Relaxed structures from a DFT study of HF adsorbed on β-Si3N4(10-10) with 4.5 NH2 and 4.5 NH per nm²

They can include metastable forms and reference structures, such as a clean host or a free molecule. Learned potentials proposed many of the starting structures, and made any amorphous part.

A slab (FH31N54Si36), relaxed in r2SCAN+rVV10 with the first 48 atoms held:
122
Lattice="11.5584 0 0 -1.5723 11.451 0 0 0 26" pbc="T T F"
H 10.957 0.417 5
H 8.768 2.325 5
H 6.58 4.234 5
H 4.391 6.143 5
H 2.203 8.051 5
H 0.014 9.96 5
H 4.838 0.961 6.159
H 2.649 2.869 6.159
H 0.461 4.778 6.159
H 9.831 6.686 6.159
H 7.642 8.595 6.159
H 5.454 10.504 6.159
Si 10.872 0.317 6.477
Si 8.683 2.225 6.477
Si 6.495 4.134 6.477
Si 4.306 6.042 6.477
Si 2.118 7.951 6.477
Si -0.071 9.859 6.477
N 5.232 0.477 6.955
N 9.247 0.663 6.975
N 3.044 2.386 6.955
N 7.058 2.571 6.975
N 0.855 4.294 6.955
N 4.87 4.48 6.975
N 10.225 6.203 6.955
N 2.681 6.388 6.975
N 8.037 8.111 6.955
N 0.493 8.297 6.975
N 5.848 10.02 6.955
N 9.863 10.205 6.975
N 0.355 1.511 7.179
N 9.725 3.42 7.179
N 7.536 5.328 7.179
N 5.348 7.237 7.179
N 3.159 9.145 7.179
N 0.971 11.054 7.179
Si 1.998 1.187 7.629
Si -0.191 3.095 7.629
Si 9.18 5.003 7.629
Si 6.991 6.912 7.629
Si 4.803 8.82 7.629
Si 2.614 10.729 7.629
Si 6.138 1.516 7.997
Si 3.95 3.425 7.997
Si 1.761 5.333 7.997
Si -0.427 7.242 7.997
Si 8.943 9.15 7.997
Si 6.754 11.059 7.997
N 5.064 2.509 8.942
N 2.877 4.423 8.948
N 10.056 8.229 8.946
N 7.25 0.597 8.953
N 0.692 6.329 8.951
N 7.866 10.136 8.95
N 4.915 8.899 9.349
N 2.124 1.279 9.357
N -0.069 3.181 9.358
N 9.303 5.09 9.358
N 7.12 7.006 9.354
N 2.739 10.825 9.352
Si 3.237 0.352 10.304
Si 1.047 2.26 10.309
Si 10.421 4.172 10.312
Si 8.238 6.085 10.308
Si 6.053 7.995 10.302
Si 3.86 9.902 10.296
Si 7.371 0.712 10.684
Si 5.18 2.623 10.663
Si 2.99 4.542 10.674
Si 0.809 6.455 10.683
Si 10.179 8.366 10.672
Si 7.985 10.268 10.681
N 4.626 4.195 11.14
N 9.627 9.943 11.138
N 9.007 0.396 11.165
N 6.81 2.295 11.152
N 2.449 6.117 11.181
N 0.254 8.031 11.154
N 4.136 1.421 11.319
N 1.961 3.323 11.31
N -0.214 5.229 11.299
N 5.152 6.939 11.347
N 9.151 7.148 11.28
N 2.947 8.858 11.331
N 6.936 9.069 11.289
N 4.741 10.969 11.309
N 0.156 1.221 11.37
N 9.521 3.137 11.378
N 7.335 5.045 11.377
N 0.77 10.765 11.359
Si 7.887 3.461 11.833
Si 5.693 5.37 11.812
Si 3.53 7.314 11.813
Si 1.33 9.195 11.833
Si -0.857 11.095 11.841
Si 10.088 1.558 11.856
H 4.582 0.906 12.069
H 2.372 2.833 12.095
H 0.099 4.814 12.166
H 4.942 10.591 12.232
H 9.236 6.915 12.258
H 6.716 9.062 12.278
N 7.815 3.173 13.539
N 5.462 5.184 13.524
N 1.319 8.965 13.549
N -0.902 10.826 13.549
N 10.069 1.312 13.566
N 3.613 7.369 13.565
H 5.093 4.298 13.834
H 4.469 8.509 13.775
F 5.097 9.343 13.829
H 6.903 3.034 13.944
H 4.082 6.541 13.933
H 0.404 9.172 13.938
H 9.744 11.046 13.938
H 9.173 1.557 13.973
H 2.703 7.532 13.989
H 2 9.54 14.034
H 10.795 1.814 14.063
H 8.364 3.774 14.14
H -0.206 11.345 14.071
H 6.189 5.499 14.151

A slab (FH31N54Si36), relaxed in r2SCAN+rVV10 with the first 48 atoms held:
122
Lattice="11.5584 0 0 -1.5723 11.451 0 0 0 26" pbc="T T F"
H 10.957 0.417 5
H 8.768 2.325 5
H 6.58 4.234 5
H 4.391 6.143 5
H 2.203 8.051 5
H 0.014 9.96 5
H 4.838 0.961 6.159
H 2.649 2.869 6.159
H 0.461 4.778 6.159
H 9.831 6.686 6.159
H 7.642 8.595 6.159
H 5.454 10.504 6.159
Si 10.872 0.317 6.477
Si 8.683 2.225 6.477
Si 6.495 4.134 6.477
Si 4.306 6.042 6.477
Si 2.118 7.951 6.477
Si -0.071 9.859 6.477
N 5.232 0.477 6.955
N 9.247 0.663 6.975
N 3.044 2.386 6.955
N 7.058 2.571 6.975
N 0.855 4.294 6.955
N 4.87 4.48 6.975
N 10.225 6.203 6.955
N 2.681 6.388 6.975
N 8.037 8.111 6.955
N 0.493 8.297 6.975
N 5.848 10.02 6.955
N 9.863 10.205 6.975
N 0.355 1.511 7.179
N 9.725 3.42 7.179
N 7.536 5.328 7.179
N 5.348 7.237 7.179
N 3.159 9.145 7.179
N 0.971 11.054 7.179
Si 1.998 1.187 7.629
Si -0.191 3.095 7.629
Si 9.18 5.003 7.629
Si 6.991 6.912 7.629
Si 4.803 8.82 7.629
Si 2.614 10.729 7.629
Si 6.138 1.516 7.997
Si 3.95 3.425 7.997
Si 1.761 5.333 7.997
Si -0.427 7.242 7.997
Si 8.943 9.15 7.997
Si 6.754 11.059 7.997
N 7.251 0.596 8.941
N 5.059 2.501 8.94
N 2.873 4.418 8.944
N 0.689 6.329 8.947
N 10.056 8.234 8.944
N 7.868 10.144 8.944
N 2.118 1.266 9.356
N -0.065 3.18 9.361
N 9.305 5.087 9.362
N 7.117 6.992 9.363
N 4.931 8.905 9.359
N 2.741 10.819 9.357
Si 3.248 0.358 10.313
Si 1.06 2.262 10.312
Si 10.429 4.172 10.315
Si 8.245 6.082 10.317
Si 6.059 7.999 10.312
Si 3.867 9.908 10.309
Si 7.385 0.738 10.663
Si 5.19 2.637 10.662
Si 3.002 4.551 10.666
Si 0.816 6.465 10.672
Si 10.185 8.374 10.668
Si 7.998 10.286 10.669
N 9.022 0.416 11.138
N 6.833 2.319 11.11
N 4.648 4.229 11.108
N 0.264 8.043 11.138
N 9.634 9.952 11.136
N 2.454 6.131 11.155
N 4.144 1.443 11.282
N 1.957 3.348 11.303
N -0.227 5.254 11.305
N 9.149 7.159 11.308
N 6.967 9.067 11.303
N 4.781 10.976 11.286
N 0.172 1.231 11.387
N 9.54 3.148 11.397
N 7.358 5.049 11.407
N 5.167 6.96 11.391
N 2.975 8.871 11.378
N 0.786 10.776 11.385
Si 7.898 3.453 11.848
Si 5.716 5.377 11.814
Si 3.529 7.299 11.842
Si 10.099 1.565 11.86
Si 1.34 9.198 11.851
Si -0.847 11.103 11.852
H 0.122 4.816 12.148
H 9.519 6.711 12.135
H 7.321 8.63 12.144
H 2.263 2.952 12.183
H 5.008 10.633 12.207
H 4.234 1.259 12.273
N 7.768 3.127 13.53
N 10.055 1.294 13.567
N 5.53 5.109 13.553
N 3.498 7.075 13.567
N 1.278 8.919 13.557
N -0.909 10.824 13.558
H 5.126 3.761 13.811
H 6.863 2.844 13.888
H 4.732 5.677 13.875
H 2.561 7.221 13.935
H 0.36 9.148 13.928
H 9.737 11.055 13.94
H 9.157 1.567 13.955
F 4.875 2.76 13.975
H 4.102 7.735 14.047
H 10.781 1.781 14.079
H 6.348 5.347 14.099
H 1.962 9.449 14.085
H -0.21 11.334 14.086
H 8.277 3.686 14.198

A slab (FH31N54Si36), relaxed in r2SCAN+rVV10 with the first 48 atoms held:
122
Lattice="11.5584 0 0 -1.5723 11.451 0 0 0 26" pbc="T T F"
H 10.957 0.417 5
H 8.768 2.325 5
H 6.58 4.234 5
H 4.391 6.143 5
H 2.203 8.051 5
H 0.014 9.96 5
H 4.838 0.961 6.159
H 2.649 2.869 6.159
H 0.461 4.778 6.159
H 9.831 6.686 6.159
H 7.642 8.595 6.159
H 5.454 10.504 6.159
Si 10.872 0.317 6.477
Si 8.683 2.225 6.477
Si 6.495 4.134 6.477
Si 4.306 6.042 6.477
Si 2.118 7.951 6.477
Si -0.071 9.859 6.477
N 5.232 0.477 6.955
N 9.247 0.663 6.975
N 3.044 2.386 6.955
N 7.058 2.571 6.975
N 0.855 4.294 6.955
N 4.87 4.48 6.975
N 10.225 6.203 6.955
N 2.681 6.388 6.975
N 8.037 8.111 6.955
N 0.493 8.297 6.975
N 5.848 10.02 6.955
N 9.863 10.205 6.975
N 0.355 1.511 7.179
N 9.725 3.42 7.179
N 7.536 5.328 7.179
N 5.348 7.237 7.179
N 3.159 9.145 7.179
N 0.971 11.054 7.179
Si 1.998 1.187 7.629
Si -0.191 3.095 7.629
Si 9.18 5.003 7.629
Si 6.991 6.912 7.629
Si 4.803 8.82 7.629
Si 2.614 10.729 7.629
Si 6.138 1.516 7.997
Si 3.95 3.425 7.997
Si 1.761 5.333 7.997
Si -0.427 7.242 7.997
Si 8.943 9.15 7.997
Si 6.754 11.059 7.997
N 7.247 0.593 8.94
N 5.061 2.509 8.944
N 2.878 4.42 8.947
N 0.685 6.325 8.944
N 10.056 8.235 8.944
N 7.867 10.139 8.94
N 2.123 1.272 9.361
N -0.066 3.179 9.362
N 9.306 5.084 9.363
N 7.119 6.998 9.359
N 4.929 8.911 9.357
N 2.734 10.809 9.356
Si 3.249 0.354 10.312
Si 1.059 2.265 10.315
Si 10.433 4.175 10.317
Si 8.248 6.092 10.311
Si 6.056 8 10.308
Si 3.864 9.901 10.313
Si 7.378 0.73 10.662
Si 5.191 2.643 10.666
Si 3.004 4.557 10.672
Si 0.815 6.467 10.668
Si 10.187 8.378 10.669
Si 8.002 10.281 10.662
N 9.022 0.411 11.108
N 6.837 2.321 11.107
N 2.453 6.136 11.137
N 0.264 8.045 11.136
N 9.639 9.959 11.138
N 4.643 4.223 11.155
N 4.146 1.44 11.302
N 1.962 3.347 11.305
N -0.221 5.252 11.307
N 9.155 7.159 11.302
N 6.969 9.069 11.285
N 4.76 10.986 11.282
N 0.169 1.241 11.398
N 9.546 3.142 11.408
N 7.356 5.054 11.39
N 5.163 6.965 11.378
N 2.974 8.869 11.386
N 0.788 10.775 11.387
Si 10.085 1.545 11.848
Si 7.904 3.47 11.813
Si 5.717 5.392 11.841
Si 3.529 7.291 11.851
Si 1.341 9.195 11.853
Si -0.843 11.109 11.86
H 0.146 4.806 12.137
H 9.503 6.726 12.147
H 4.447 1.048 12.185
H 2.306 2.911 12.15
H 7.186 8.732 12.211
H 4.845 10.806 12.274
N 9.948 1.218 13.529
N 7.714 3.205 13.552
N 5.685 5.168 13.566
N 3.464 7.011 13.556
N 1.278 8.917 13.558
N -0.887 10.843 13.568
H 7.311 1.86 13.81
H 9.042 0.928 13.879
H 6.915 3.774 13.87
H 4.748 5.312 13.932
H 2.544 7.238 13.926
H 0.365 9.149 13.941
F 7.055 0.859 13.975
H 6.286 5.831 14.046
H 9.775 11.121 13.956
H 8.531 3.442 14.101
H 4.146 7.542 14.086
H 1.978 9.425 14.087
H -0.157 11.329 14.076
H 10.446 1.78 14.203
